Relaxed structures from a DFT study of Ni(CH3N(CH2)CH2CH(CH3)O)(dmap) adsorbed on Ni-terminated δ-Ni2Si(100) (axes b < a < c)

They can include metastable forms and reference structures, such as a clean host or a free molecule. Learned potentials proposed many of the starting structures, and made any amorphous part.

A slab (C10H23N2Ni73O2Si36), relaxed in rev-vdW-DF2 with the first 48 atoms held:
146
Lattice="13.1821 0 0 -5.6624 11.904 0 0 0 25" pbc="T T F"
Ni -0.02 1.707 6
Ni 10.021 3.691 6
Ni 6.881 5.675 6
Ni 3.74 7.659 6
Ni 0.599 9.643 6
Ni -2.542 11.627 6
Ni 4.464 1.849 6.646
Ni 1.323 3.833 6.646
Ni -1.818 5.817 6.646
Ni 8.223 7.801 6.646
Ni 5.083 9.785 6.646
Ni 1.942 11.769 6.646
Si 8.826 1.8 6.872
Si 5.686 3.784 6.872
Si 2.545 5.768 6.872
Si -0.596 7.752 6.872
Si -3.737 9.736 6.872
Si 6.305 11.72 6.872
Si 2.235 1.8 7.232
Si -0.905 3.784 7.232
Si 9.136 5.768 7.232
Si 5.995 7.752 7.232
Si 2.854 9.736 7.232
Si -0.286 11.72 7.232
Ni 11.055 1.849 7.459
Ni 7.914 3.833 7.459
Ni 4.773 5.817 7.459
Ni 1.632 7.801 7.459
Ni -1.508 9.785 7.459
Ni -4.649 11.769 7.459
Ni 6.571 1.707 8.104
Ni 3.43 3.691 8.104
Ni 0.289 5.675 8.104
Ni -2.851 7.659 8.104
Ni 7.19 9.643 8.104
Ni 4.049 11.627 8.104
Ni 3.47 0.277 8.508
Ni 0.33 2.261 8.508
Ni 10.371 4.245 8.508
Ni 7.23 6.229 8.508
Ni 4.09 8.213 8.508
Ni 0.949 10.197 8.508
Ni 12.169 0.135 9.154
Ni 9.028 2.119 9.154
Ni 5.887 4.103 9.154
Ni 2.747 6.087 9.154
Ni -0.394 8.071 9.154
Ni -3.535 10.055 9.154
Si 7.805 0.18 9.344
Si 4.663 2.165 9.335
Si 1.504 4.149 9.376
Si -1.618 6.127 9.35
Si 8.432 8.119 9.359
Si 5.286 10.099 9.359
Si 8.101 4.139 9.732
Si 1.189 0.149 9.788
Si 11.24 2.14 9.757
Si 4.97 6.11 9.772
Si 1.816 8.09 9.766
Si -1.329 10.078 9.775
Ni 5.566 0.116 9.927
Ni 2.418 2.095 9.922
Ni 6.19 8.043 9.928
Ni 3.036 10.029 9.935
Ni -0.737 4.062 9.979
Ni 9.329 6.066 9.957
Ni 10.036 0.22 10.504
Ni 3.728 4.229 10.503
Ni 7.522 10.153 10.537
Ni 6.944 2.255 10.56
Ni 0.6 6.174 10.569
Ni -2.523 8.183 10.561
Ni 0.045 1.778 11.034
Ni 9.966 3.737 11.048
Ni 3.806 7.733 11.009
Ni 0.629 9.73 11.029
Ni -2.516 11.674 11.033
Ni 6.956 5.69 11.079
Ni 4.444 1.794 11.569
Ni 1.241 3.819 11.64
Ni -1.824 5.766 11.594
Ni 8.25 7.747 11.594
Ni 5.076 9.766 11.597
Ni 1.928 11.785 11.593
Si 5.583 3.724 12.002
Ni 11.082 1.798 12.09
Si -0.62 7.711 12.095
Ni 1.658 7.826 12.14
Si 8.81 1.736 12.168
Si 2.5 5.708 12.161
Ni 4.753 5.817 12.184
Ni -1.519 9.783 12.218
Ni -4.658 11.743 12.213
Si 2.22 1.797 12.254
Si 9.145 5.653 12.332
Si 6.018 7.734 12.259
Si -3.778 9.663 12.292
Si 2.856 9.764 12.274
Si 6.277 11.626 12.285
Si -0.278 11.719 12.276
Si -0.913 3.835 12.507
Ni 7.79 3.781 12.456
Ni 3.415 3.663 12.838
Ni -2.807 7.659 12.942
Ni 7.186 9.594 12.9
Ni 4.043 11.62 12.882
Ni 6.539 1.703 12.97
Ni 0.33 5.791 12.985
Ni 9.867 3.428 13.514
O 9.504 6.123 14.031
O -1.41 3.449 14.164
C 7.255 3.4 14.342
H 7.487 6.111 14.539
H 6.766 2.421 14.665
H 6.557 4.186 14.669
H 1.134 2.901 14.817
H 0.905 8.027 14.922
N 0.404 5.968 15.039
C 8.472 6.08 15.042
N 8.555 3.519 15.062
H 2.472 6.37 15.145
H -0.841 7.699 15.056
H 2.073 4.644 15.207
H 8.513 8.207 15.345
H 8.743 1.438 15.363
C -0.802 3.68 15.447
C 0.154 7.39 15.408
H 0.047 1.71 15.544
H -1.601 5.646 15.481
C 1.761 5.637 15.544
C 0.392 2.752 15.614
C -0.639 5.175 15.738
C 8.624 4.782 15.845
C 8.608 7.291 15.947
C 8.794 2.362 15.955
H -1.567 3.37 16.183
H 9.791 2.438 16.408
H 9.599 4.797 16.358
H 9.591 7.301 16.445
H 0.215 7.509 16.508
H 0.876 2.901 16.592
H 7.832 4.76 16.621
H 1.771 5.679 16.652
H 7.82 7.296 16.716
H 8.031 2.328 16.756
H -0.482 5.286 16.833

A slab (C10H23N2Ni73O2Si36), relaxed in rev-vdW-DF2 with the first 48 atoms held:
146
Lattice="13.1821 0 0 -5.6624 11.904 0 0 0 25" pbc="T T F"
Ni -0.02 1.707 6
Ni 10.021 3.691 6
Ni 6.881 5.675 6
Ni 3.74 7.659 6
Ni 0.599 9.643 6
Ni -2.542 11.627 6
Ni 4.464 1.849 6.646
Ni 1.323 3.833 6.646
Ni -1.818 5.817 6.646
Ni 8.223 7.801 6.646
Ni 5.083 9.785 6.646
Ni 1.942 11.769 6.646
Si 8.826 1.8 6.872
Si 5.686 3.784 6.872
Si 2.545 5.768 6.872
Si -0.596 7.752 6.872
Si -3.737 9.736 6.872
Si 6.305 11.72 6.872
Si 2.235 1.8 7.232
Si -0.905 3.784 7.232
Si 9.136 5.768 7.232
Si 5.995 7.752 7.232
Si 2.854 9.736 7.232
Si -0.286 11.72 7.232
Ni 11.055 1.849 7.459
Ni 7.914 3.833 7.459
Ni 4.773 5.817 7.459
Ni 1.632 7.801 7.459
Ni -1.508 9.785 7.459
Ni -4.649 11.769 7.459
Ni 6.571 1.707 8.104
Ni 3.43 3.691 8.104
Ni 0.289 5.675 8.104
Ni -2.851 7.659 8.104
Ni 7.19 9.643 8.104
Ni 4.049 11.627 8.104
Ni 3.47 0.277 8.508
Ni 0.33 2.261 8.508
Ni 10.371 4.245 8.508
Ni 7.23 6.229 8.508
Ni 4.09 8.213 8.508
Ni 0.949 10.197 8.508
Ni 12.169 0.135 9.154
Ni 9.028 2.119 9.154
Ni 5.887 4.103 9.154
Ni 2.747 6.087 9.154
Ni -0.394 8.071 9.154
Ni -3.535 10.055 9.154
Si 7.802 0.173 9.345
Si 4.655 2.162 9.333
Si 1.51 4.157 9.387
Si -1.623 6.128 9.364
Si 8.436 8.116 9.402
Si 5.29 10.099 9.352
Si 8.114 4.133 9.736
Si 1.187 0.151 9.789
Si 11.238 2.144 9.763
Si 4.962 6.107 9.771
Si 1.816 8.087 9.769
Si -1.331 10.079 9.777
Ni 5.557 0.102 9.936
Ni 2.41 2.102 9.922
Ni 6.196 8.045 9.933
Ni 3.04 10.021 9.925
Ni -0.727 4.074 9.972
Ni 9.325 6.058 9.977
Ni 10.024 0.222 10.506
Ni 6.872 2.182 10.506
Ni 3.742 4.221 10.519
Ni -2.521 8.189 10.53
Ni 7.532 10.152 10.543
Ni 0.604 6.182 10.582
Ni 0.022 1.769 11.04
Ni 6.915 5.767 11.034
Ni 3.81 7.724 11.01
Ni 0.641 9.717 11.031
Ni -2.512 11.714 11.023
Ni 10.119 3.798 11.092
Ni 4.461 1.826 11.569
Ni -1.8 5.829 11.626
Ni 5.086 9.759 11.587
Ni 1.915 11.752 11.596
Ni 1.223 3.816 11.651
Ni 8.252 7.73 11.666
Ni 7.868 3.821 12.022
Si 8.776 1.707 12.127
Ni 11.055 1.783 12.113
Si 5.612 3.735 12.142
Si -0.592 7.753 12.149
Si 2.217 1.803 12.248
Si 2.497 5.695 12.182
Ni 4.75 5.814 12.209
Ni 1.676 7.815 12.157
Ni -1.516 9.831 12.195
Ni -4.649 11.746 12.217
Si 6.014 7.737 12.271
Si -3.783 9.673 12.338
Si 2.873 9.741 12.264
Si 6.287 11.624 12.263
Si -0.276 11.764 12.296
Si -0.948 3.872 12.503
Si 9.204 5.734 12.473
Ni 3.403 3.664 12.855
Ni -2.772 7.714 12.878
Ni 7.175 9.602 12.917
Ni 4.048 11.596 12.874
Ni 6.604 1.785 12.961
Ni 0.338 5.792 13.007
Ni 9.646 3.276 13.515
O -1.482 3.428 14.112
O 9.288 5.299 14.192
H 7.243 5.075 14.552
C 7.052 2.277 14.814
H 1.069 2.834 14.78
H 0.906 7.969 14.996
N 8.461 2.714 15.128
H 6.373 3.105 15.062
C 8.183 5.198 15.125
N 0.379 5.914 15.059
H -0.846 7.657 15.098
H 9.092 0.708 15.177
H 2.024 4.561 15.231
H 2.452 6.283 15.204
H 7.977 7.335 15.32
C -0.865 3.63 15.397
H 6.801 1.416 15.457
H -0.046 1.645 15.465
H -1.643 5.6 15.467
C 0.14 7.331 15.456
C 0.312 2.681 15.562
C 1.723 5.554 15.579
C -0.686 5.116 15.721
C 9.152 1.606 15.816
H 10.211 1.846 15.976
C 8.453 3.948 15.962
C 8.112 6.458 15.97
H 11.545 3.325 16.128
H 9.448 4.058 16.427
H 9.041 6.592 16.548
H 0.783 2.801 16.55
H 0.185 7.424 16.558
H 1.717 5.576 16.687
H 7.263 6.41 16.669
H 8.669 1.385 16.787
H 7.703 3.852 16.77
H -0.54 5.198 16.82

A slab (C10H23N2Ni73O2Si36), relaxed in rev-vdW-DF2 with the first 48 atoms held:
146
Lattice="13.1821 0 0 -5.6624 11.904 0 0 0 25" pbc="T T F"
Ni -0.02 1.707 6
Ni 10.021 3.691 6
Ni 6.881 5.675 6
Ni 3.74 7.659 6
Ni 0.599 9.643 6
Ni -2.542 11.627 6
Ni 4.464 1.849 6.646
Ni 1.323 3.833 6.646
Ni -1.818 5.817 6.646
Ni 8.223 7.801 6.646
Ni 5.083 9.785 6.646
Ni 1.942 11.769 6.646
Si 8.826 1.8 6.872
Si 5.686 3.784 6.872
Si 2.545 5.768 6.872
Si -0.596 7.752 6.872
Si -3.737 9.736 6.872
Si 6.305 11.72 6.872
Si 2.235 1.8 7.232
Si -0.905 3.784 7.232
Si 9.136 5.768 7.232
Si 5.995 7.752 7.232
Si 2.854 9.736 7.232
Si -0.286 11.72 7.232
Ni 11.055 1.849 7.459
Ni 7.914 3.833 7.459
Ni 4.773 5.817 7.459
Ni 1.632 7.801 7.459
Ni -1.508 9.785 7.459
Ni -4.649 11.769 7.459
Ni 6.571 1.707 8.104
Ni 3.43 3.691 8.104
Ni 0.289 5.675 8.104
Ni -2.851 7.659 8.104
Ni 7.19 9.643 8.104
Ni 4.049 11.627 8.104
Ni 3.47 0.277 8.508
Ni 0.33 2.261 8.508
Ni 10.371 4.245 8.508
Ni 7.23 6.229 8.508
Ni 4.09 8.213 8.508
Ni 0.949 10.197 8.508
Ni 12.169 0.135 9.154
Ni 9.028 2.119 9.154
Ni 5.887 4.103 9.154
Ni 2.747 6.087 9.154
Ni -0.394 8.071 9.154
Ni -3.535 10.055 9.154
Si 4.669 2.151 9.344
Si 1.523 4.152 9.334
Si 8.423 8.118 9.342
Si 7.798 0.185 9.41
Si -1.608 6.15 9.387
Si 5.281 10.112 9.377
Si 1.814 8.088 9.739
Si 1.19 0.153 9.786
Si 11.23 2.141 9.784
Si 8.105 4.116 9.771
Si 4.952 6.121 9.769
Si -1.321 10.061 9.752
Ni 2.423 2.087 9.916
Ni -0.714 4.097 9.921
Ni 9.328 6.059 9.935
Ni 6.177 8.051 9.941
Ni 3.039 10.032 9.944
Ni 5.544 0.087 9.984
Ni 10.028 0.243 10.534
Ni 3.774 4.203 10.505
Ni 7.509 10.169 10.531
Ni 6.901 2.195 10.578
Ni 0.66 6.236 10.57
Ni -2.542 8.158 10.552
Ni -0.009 1.766 11.028
Ni 10.109 3.793 11.038
Ni 6.922 5.747 11.012
Ni 3.695 7.719 11.045
Ni 0.678 9.588 11.02
Ni -2.512 11.698 11.057
Ni 4.457 1.815 11.593
Ni 1.301 3.773 11.552
Ni -1.799 5.884 11.641
Ni 8.214 7.784 11.572
Ni 5.052 9.744 11.619
Ni 1.821 11.732 11.669
Si 5.652 3.755 12.107
Ni 7.946 3.846 12.144
Si 2.517 5.671 12.098
Ni -1.49 9.761 12.052
Si 8.756 1.716 12.242
Ni 11.018 1.823 12.206
Ni 4.766 5.815 12.172
Si -3.785 9.712 12.163
Ni -4.699 11.773 12.205
Si 2.237 1.785 12.259
Si -0.934 3.776 12.252
Si 9.14 5.789 12.278
Si 5.994 7.742 12.28
Si 2.82 9.73 12.262
Si 6.231 11.634 12.335
Si -0.342 11.793 12.48
Si -0.658 7.702 12.59
Ni 1.634 7.697 12.564
Ni 3.413 3.673 12.847
Ni 0.309 5.554 12.894
Ni 7.187 9.604 12.901
Ni 3.999 11.597 12.89
Ni 6.571 1.841 12.987
Ni -3.009 7.692 13.005
Ni 0.812 9.751 13.491
O -0.433 11.253 14.149
O -1.357 7.97 14.233
C 2.065 7.542 14.479
H 3.149 7.72 14.521
H 4.271 1.936 14.861
H 2.717 0.017 14.952
N 6.359 1.94 15.031
H 5.599 3.923 15.026
H -0.323 6.323 14.958
H 1.845 6.575 14.96
H 7.377 3.799 15.08
N 1.349 8.648 15.156
H 7.513 0.184 15.276
C -0.805 7.259 15.342
H 8.411 1.706 15.443
H 3.086 9.835 15.396
C -0.826 11.817 15.407
C 5.034 1.426 15.474
C 6.442 3.362 15.454
H -2.409 10.365 15.623
C 7.465 1.201 15.679
C -2.278 11.454 15.693
H -2.647 6.247 15.779
C 0.236 8.152 16.015
C 2.28 9.418 16.015
H -0.176 11.339 16.163
C -1.912 6.872 16.306
H -0.281 9.034 16.427
H 4.874 1.716 16.534
H 1.739 10.238 16.509
H 6.407 3.429 16.559
H -2.428 7.77 16.68
H -2.576 11.789 16.7
H 7.329 1.177 16.779
H 2.716 8.76 16.79
H 0.684 7.59 16.859
H -1.515 6.305 17.161

A slab (C10H23N2Ni73O2Si36), relaxed in rev-vdW-DF2 with the first 48 atoms held:
146
Lattice="13.1821 0 0 -5.6624 11.904 0 0 0 25" pbc="T T F"
Ni -0.02 1.707 6
Ni 10.021 3.691 6
Ni 6.881 5.675 6
Ni 3.74 7.659 6
Ni 0.599 9.643 6
Ni -2.542 11.627 6
Ni 4.464 1.849 6.646
Ni 1.323 3.833 6.646
Ni -1.818 5.817 6.646
Ni 8.223 7.801 6.646
Ni 5.083 9.785 6.646
Ni 1.942 11.769 6.646
Si 8.826 1.8 6.872
Si 5.686 3.784 6.872
Si 2.545 5.768 6.872
Si -0.596 7.752 6.872
Si -3.737 9.736 6.872
Si 6.305 11.72 6.872
Si 2.235 1.8 7.232
Si -0.905 3.784 7.232
Si 9.136 5.768 7.232
Si 5.995 7.752 7.232
Si 2.854 9.736 7.232
Si -0.286 11.72 7.232
Ni 11.055 1.849 7.459
Ni 7.914 3.833 7.459
Ni 4.773 5.817 7.459
Ni 1.632 7.801 7.459
Ni -1.508 9.785 7.459
Ni -4.649 11.769 7.459
Ni 6.571 1.707 8.104
Ni 3.43 3.691 8.104
Ni 0.289 5.675 8.104
Ni -2.851 7.659 8.104
Ni 7.19 9.643 8.104
Ni 4.049 11.627 8.104
Ni 3.47 0.277 8.508
Ni 0.33 2.261 8.508
Ni 10.371 4.245 8.508
Ni 7.23 6.229 8.508
Ni 4.09 8.213 8.508
Ni 0.949 10.197 8.508
Ni 12.169 0.135 9.154
Ni 9.028 2.119 9.154
Ni 5.887 4.103 9.154
Ni 2.747 6.087 9.154
Ni -0.394 8.071 9.154
Ni -3.535 10.055 9.154
Si 1.527 4.148 9.332
Si -1.618 6.131 9.312
Si 8.413 8.12 9.345
Si 7.8 0.183 9.37
Si 4.673 2.151 9.37
Si 5.279 10.114 9.389
Si 1.834 8.107 9.721
Si -1.322 10.076 9.742
Si 1.186 0.152 9.782
Si 11.235 2.138 9.783
Si 8.1 4.117 9.777
Si 4.957 6.115 9.774
Ni 2.424 2.09 9.921
Ni -0.71 4.089 9.91
Ni 9.322 6.057 9.915
Ni 6.171 8.052 9.943
Ni 5.556 0.087 9.988
Ni 3.039 10.036 9.961
Ni 10.037 0.246 10.536
Ni 3.781 4.195 10.511
Ni -2.56 8.146 10.547
Ni 7.508 10.163 10.533
Ni 6.898 2.22 10.584
Ni 0.664 6.257 10.572
Ni 0.005 1.771 11.026
Ni 10.096 3.766 11.042
Ni 6.935 5.77 11.02
Ni 3.706 7.697 11.043
Ni -2.531 11.71 11.04
Ni 0.693 9.604 11.059
Ni -1.799 5.83 11.549
Ni 4.468 1.772 11.624
Ni 1.292 3.798 11.562
Ni 8.25 7.786 11.589
Ni 5.029 9.739 11.629
Ni 1.882 11.783 11.615
Ni -1.527 9.794 12.04
Si 5.651 3.723 12.141
Si 2.532 5.661 12.082
Si -0.584 7.711 12.071
Si 8.785 1.754 12.248
Ni 11.041 1.819 12.216
Ni 7.942 3.877 12.172
Ni 4.785 5.798 12.184
Si -3.791 9.694 12.197
Ni -4.703 11.766 12.206
Si 2.229 1.789 12.256
Si -0.922 3.776 12.251
Si 9.193 5.812 12.261
Si 6.004 7.739 12.274
Si 2.778 9.759 12.305
Si 6.224 11.625 12.332
Si -0.258 11.734 12.476
Ni 1.69 7.705 12.559
Ni 3.414 3.661 12.848
Ni 0.275 5.606 12.912
Ni 7.176 9.606 12.896
Ni 3.996 11.607 12.899
Ni 6.605 1.815 12.998
Ni -2.806 7.7 13.012
Ni 0.389 9.361 13.566
O -0.247 11.189 14.153
H -0.593 6.345 14.466
C 1.897 7.386 14.491
H 2.966 7.575 14.67
O -1.952 7.92 14.672
H 4.302 1.851 14.839
H 1.654 6.364 14.829
H -2.869 11.803 14.768
N 6.388 1.865 15.044
H 7.407 3.721 15.146
H 5.629 3.848 15.078
N 1.061 8.378 15.195
H 7.531 0.097 15.276
C -1.107 7.005 15.264
H 2.69 9.703 15.443
C -0.786 11.727 15.374
C 5.057 1.34 15.46
H 8.437 1.614 15.468
C 6.468 3.276 15.5
H -2.35 10.243 15.464
C -2.246 11.335 15.546
H 10.537 5.535 15.564
C 7.488 1.11 15.689
C 0 7.736 16.035
C 1.91 9.232 16.057
C -1.863 6.025 16.162
H -0.194 11.257 16.179
H 4.876 1.618 16.519
H 1.298 10.01 16.53
H -2.617 11.659 16.531
H 6.422 3.319 16.606
H -1.196 5.25 16.571
H -0.483 8.533 16.624
H 0.507 7.041 16.732
H 7.343 1.073 16.787
H 2.386 8.622 16.846
H -2.347 6.565 16.991
